Relaxed surfaces of RbLi2Bi3Se6 (C2/m)

Miller indices refer to the conventional cell with roughly a = 7.3 Å, b = 12.7 Å, c = 15.1 Å, beta = 99.3°. A slab's termination, or an adsorbate's site, needn't be the most stable one. Unless it was free, the lattice is the bulk crystal's, which may come from another functional.

A (001) slab (6 Bi, 4 Li, 2 Rb and 12 Se atoms), relaxed in r2SCAN+rVV10:
24
Lattice="7.256 0 0 -3.628 6.3021 0 0 0 31.0396" pbc="T T F"
Rb 3.618 2.129 8.265
Se 1.212 6.274 10.326
Se 1.174 2.085 10.391
Se -2.413 4.231 10.393
Bi 2.368 0.013 11.975
Bi 5.999 2.058 11.987
Bi 2.392 4.229 11.982
Se -3.625 6.299 13.725
Se 3.605 2.174 13.771
Se -0.023 4.12 13.773
Li -2.434 4.323 14.743
Li 1.174 1.98 14.752
Li 3.928 1.979 16.296
Li 0.32 4.322 16.288
Se 5.119 0.003 17.315
Se 1.517 2.183 17.266
Se -2.111 4.128 17.269
Bi -0.899 2.073 19.058
Bi 2.751 4.244 19.053
Bi -0.874 6.289 19.064
Se 3.907 2.071 20.647
Se 0.319 4.217 20.649
Se 0.282 0.028 20.714
Rb -2.124 4.173 22.774

A (001) slab (6 Bi, 4 Li, 2 Rb and 12 Se atoms), relaxed in r2SCAN+rVV10:
24
Lattice="7.256 0 0 -3.628 6.3021 0 0 0 29.4758" pbc="T T F"
Li 6.04 2.093 8.12
Li 2.412 4.209 8.12
Se 7.181 0 8.897
Se 3.648 2.158 8.904
Se 0.02 4.144 8.904
Bi 4.799 0 10.703
Bi 1.211 2.095 10.7
Bi -2.417 4.207 10.7
Se 6.034 2.097 12.286
Se 2.406 4.205 12.286
Se 2.398 0 12.362
Rb 3.628 2.117 14.738
Rb 0 4.185 14.738
Se 4.858 0 17.114
Se 1.222 2.097 17.19
Se -2.406 4.205 17.19
Bi 2.457 0 18.773
Bi 6.045 2.095 18.776
Bi 2.417 4.207 18.776
Se 0.075 0 20.579
Se 3.608 2.158 20.572
Se -0.02 4.144 20.572
Li 1.216 2.093 21.356
Li -2.412 4.209 21.356

A (20-3) slab (24 Bi, 16 Li, 8 Rb and 48 Se atoms), relaxed in r2SCAN+rVV10:
96
Lattice="12.6042 0 0 -6.3021 17.4862 0 0 0 26.8806" pbc="T T F"
Se 0 10.766 8.154
Rb -2.283 17.387 8.471
Rb 2.284 17.387 8.471
Se 2.103 2.689 8.606
Se 10.499 2.69 8.605
Se 4.013 10.6 8.576
Se 8.593 10.597 8.579
Se 6.301 2.53 8.806
Bi 6.301 12.622 8.829
Bi -0.001 4.522 8.9
Bi -2.09 12.562 8.869
Bi 2.089 12.561 8.869
Se -4.279 14.669 8.894
Se 4.279 14.668 8.892
Se 0 14.855 8.943
Bi 4.246 4.426 8.95
Bi 8.355 4.426 8.951
Se -2.182 6.795 9.037
Se 2.182 6.794 9.037
Se 6.301 6.813 9.065
Li 4.292 8.239 9.393
Li 8.309 8.238 9.396
Li -1.505 9.212 9.428
Li 1.488 9.206 9.439
Li 4.292 10.944 11.065
Li 8.31 10.943 11.067
Se 6.302 12.412 11.534
Se -0.001 4.456 11.614
Se -2.137 12.389 11.629
Se 2.136 12.388 11.629
Bi 0 14.831 11.629
Se 4.241 4.538 11.698
Se 8.362 4.538 11.698
Bi -4.215 14.722 11.68
Bi 4.216 14.722 11.68
Rb 2.133 1.818 11.848
Rb 10.47 1.818 11.847
Bi -2.098 6.557 11.777
Bi 2.097 6.557 11.778
Bi 6.301 6.618 11.847
Se -0.001 8.714 11.774
Se -2.112 16.639 11.913
Se 2.114 16.639 11.913
Se 6.302 16.638 11.96
Se 8.512 8.65 12.109
Se 4.091 8.651 12.107
Li -1.92 10.045 12.692
Li 1.919 10.045 12.692
Li -1.919 12.888 14.188
Li 1.92 12.887 14.189
Se -4.091 14.281 14.773
Se 4.092 14.282 14.771
Se 6.302 6.295 14.921
Rb 4.169 3.628 15.033
Rb 8.437 3.628 15.033
Se -2.114 6.294 14.968
Se 2.112 6.293 14.967
Bi 6.304 16.314 15.034
Se 0.001 14.218 15.107
Bi -2.097 16.375 15.103
Bi 2.098 16.375 15.103
Se 2.061 0.908 15.182
Se 10.545 0.908 15.182
Bi 4.215 8.21 15.201
Bi 8.389 8.211 15.201
Se 6.303 0.99 15.267
Bi 0 8.102 15.251
Se -2.136 10.544 15.251
Se 2.137 10.543 15.252
Se 6.303 10.52 15.347
Li -4.292 11.988 15.815
Li 4.294 11.989 15.813
Li -1.488 13.727 17.442
Li 1.505 13.72 17.453
Li -4.292 14.693 17.488
Li 4.295 14.695 17.485
Se -2.182 16.138 17.844
Se 2.182 16.138 17.844
Se 6.303 16.12 17.815
Bi 2.056 1.02 17.93
Bi 10.551 1.02 17.93
Se 0 8.077 17.938
Bi 6.303 0.925 17.981
Se 4.279 8.264 17.986
Se 8.325 8.264 17.988
Bi -2.089 10.371 18.012
Bi 2.09 10.37 18.012
Se 0.001 2.917 18.075
Bi 6.303 10.31 18.051
Se 4.2 2.757 18.275
Se 8.407 2.756 18.275
Se -4.013 12.332 18.305
Se 4.011 12.335 18.302
Rb 2.283 5.545 18.41
Rb 10.32 5.545 18.41
Se 0 12.166 18.726

A (133) slab (24 Bi, 16 Li, 8 Rb and 48 Se atoms), relaxed in r2SCAN+rVV10:
96
Lattice="12.5768 0 0 4.4689 19.3043 0 0 0 27.2835" pbc="T T F"
Rb 1.915 2.308 8.005
Li 6.344 10.378 8.408
Se 4.217 4.725 8.537
Se 8.393 4.849 8.603
Se 12.556 4.888 8.585
Se 12.658 8.885 8.632
Se 4.208 9.049 8.634
Bi 2.046 6.935 8.816
Bi 6.226 6.858 8.826
Bi 10.425 6.898 8.759
Se 8.318 8.91 8.8
Li 14.589 10.404 8.811
Se 6.567 12.405 9.972
Se 10.746 12.545 10.002
Se 15.044 12.52 10.031
Se 14.995 16.662 10.139
Li 8.756 11.014 10.18
Bi 4.557 14.844 10.235
Bi 12.91 14.799 10.185
Se 10.813 16.67 10.19
Rb 8.511 0.07 10.268
Bi 8.759 14.797 10.284
Se 6.593 16.718 10.329
Li 4.463 10.891 10.393
Li 12.62 8.41 11.06
Rb 8.739 19.139 11.111
Se 6.308 2.527 11.348
Bi 4.179 4.424 11.283
Li 8.268 8.271 11.269
Se 2.072 2.497 11.352
Se 10.472 2.525 11.436
Bi 12.554 4.441 11.407
Bi 8.328 4.469 11.352
Se 6.248 6.728 11.539
Se 10.51 6.813 11.49
Se 2.05 6.711 11.579
Bi 10.813 12.343 12.728
Se 8.721 10.261 12.775
Bi 14.977 12.321 12.791
Se 12.862 10.161 12.877
Se 4.472 10.26 12.862
Bi 6.616 12.322 12.88
Se 4.475 14.38 12.939
Se 12.874 14.455 12.869
Li 2.466 8.794 12.993
Se 8.706 14.386 13.001
Li 10.734 8.745 13.253
Rb 14.953 17.132 13.505
Rb 6.543 16.965 13.779
Li 6.293 6.048 14.031
Se 8.322 0.407 14.283
Se 12.552 0.412 14.344
Li 1.985 5.999 14.291
Se 4.154 0.338 14.414
Bi 10.411 2.47 14.403
Se 12.555 4.533 14.421
Se 4.166 4.632 14.407
Bi 2.05 2.471 14.493
Se 8.307 4.532 14.509
Bi 6.215 2.45 14.556
Se 2.4 8.082 15.704
Se 10.779 8.064 15.745
Se 6.518 7.98 15.793
Se 6.555 12.268 15.848
Bi 8.7 10.324 15.931
Bi 4.473 10.352 15.877
Se 10.72 12.266 15.936
Se 14.955 12.296 15.932
Li 8.76 6.522 16.015
Bi 12.848 10.368 16
Li 4.408 6.383 16.223
Rb 12.758 14.958 16.173
Li 12.565 3.902 16.89
Rb 8.517 14.723 17.016
Se 14.903 17.379 16.954
Bi 12.737 19.3 16.999
Bi 16.94 19.254 17.048
Li 8.272 3.778 17.103
Se 6.501 17.435 17.145
Se 10.683 17.427 17.093
Bi 8.586 19.298 17.099
Se 6.282 2.248 17.281
Se 1.983 2.272 17.253
Se 10.461 2.388 17.311
Li 2.439 4.389 18.473
Se 8.709 5.882 18.484
Bi 2.405 7.858 18.467
Bi 6.602 7.895 18.524
Bi 10.801 7.935 18.458
Se 12.82 5.743 18.65
Se 4.369 5.907 18.652
Se 4.471 9.904 18.698
Se 8.634 9.944 18.68
Se 12.81 10.067 18.746
Li 10.684 4.414 18.875
Rb 15.112 12.484 19.278

A (001) slab (12 Bi, 8 Li, 4 Rb and 24 Se atoms), relaxed in r2SCAN+rVV10 with the first 28 atoms held:
48
Lattice="7.256 0 0 -3.628 6.3021 0 0 0 46.1792" pbc="T T F"
Li 1.194 1.983 14.738
Li -2.434 4.319 14.738
Li 3.927 1.983 16.302
Li 0.3 4.319 16.302
Se 5.104 0 17.31
Se 1.507 2.174 17.264
Se -2.121 4.128 17.264
Bi 2.737 0 19.063
Bi -0.898 2.07 19.052
Bi 2.73 4.232 19.052
Se 3.916 2.085 20.648
Se 0.288 4.217 20.648
Se 0.274 0 20.706
Rb 1.494 2.117 23.09
Rb -2.134 4.185 23.09
Se 2.714 0 25.473
Se -0.928 2.085 25.531
Se 2.7 4.217 25.531
Bi 0.25 0 27.116
Bi 3.886 2.07 27.127
Bi 0.258 4.232 27.127
Se 5.14 0 28.869
Se 1.48 2.174 28.915
Se -2.148 4.128 28.915
Li -0.94 1.983 29.878
Li 2.688 4.319 29.878
Li 1.793 1.983 31.441
Li -1.835 4.319 31.441
Rb 3.618 2.129 8.265
Se 1.212 6.274 10.326
Se 1.174 2.085 10.391
Se -2.413 4.231 10.393
Bi 2.368 0.013 11.975
Bi 5.999 2.058 11.987
Bi 2.392 4.229 11.982
Se -3.625 6.299 13.725
Se 3.605 2.174 13.771
Se -0.023 4.12 13.773
Se -0.617 2.183 32.406
Se 3.011 4.128 32.408
Se 2.984 0.003 32.454
Bi 4.223 2.073 34.197
Bi 0.617 4.244 34.192
Bi -3.008 6.289 34.204
Se 1.772 2.071 35.786
Se -1.815 4.217 35.788
Se 5.403 0.028 35.853
Rb 2.998 4.173 37.914

A (001) slab (12 Bi, 8 Li, 4 Rb and 24 Se atoms), relaxed in r2SCAN+rVV10 with the first 26 atoms held:
48
Lattice="7.256 0 0 -3.628 6.3021 0 0 0 44.6154" pbc="T T F"
Rb 3.628 2.117 14.738
Rb 0 4.185 14.738
Se 4.848 0 17.122
Se 1.206 2.085 17.179
Se -2.422 4.217 17.179
Bi 2.384 0 18.764
Bi 6.02 2.07 18.776
Bi 2.392 4.232 18.776
Se 0.018 0 20.517
Se 3.615 2.174 20.563
Se -0.013 4.128 20.563
Li 1.194 1.983 21.526
Li -2.434 4.319 21.526
Li 3.927 1.983 23.09
Li 0.3 4.319 23.09
Se 5.104 0 24.098
Se 1.507 2.174 24.052
Se -2.121 4.128 24.052
Bi -0.898 2.07 25.84
Bi 2.73 4.232 25.84
Bi 2.737 0 25.851
Se 3.916 2.085 27.436
Se 0.288 4.217 27.436
Se 0.274 0 27.494
Rb 1.494 2.117 29.878
Rb -2.134 4.185 29.878
Li 6.04 2.093 8.12
Li 2.412 4.209 8.12
Se 7.181 0 8.897
Se 3.648 2.158 8.904
Se 0.02 4.144 8.904
Bi 4.799 0 10.703
Bi 1.211 2.095 10.7
Bi -2.417 4.207 10.7
Se 6.034 2.097 12.286
Se 2.406 4.205 12.286
Se 2.398 0 12.362
Se 2.724 0 32.253
Se -0.912 2.097 32.329
Se 2.716 4.205 32.329
Bi 0.323 0 33.913
Bi 3.911 2.095 33.915
Bi 0.283 4.207 33.915
Se 5.197 0 35.719
Se 1.474 2.158 35.711
Se -2.154 4.144 35.711
Li -0.918 2.093 36.496
Li 2.71 4.209 36.496
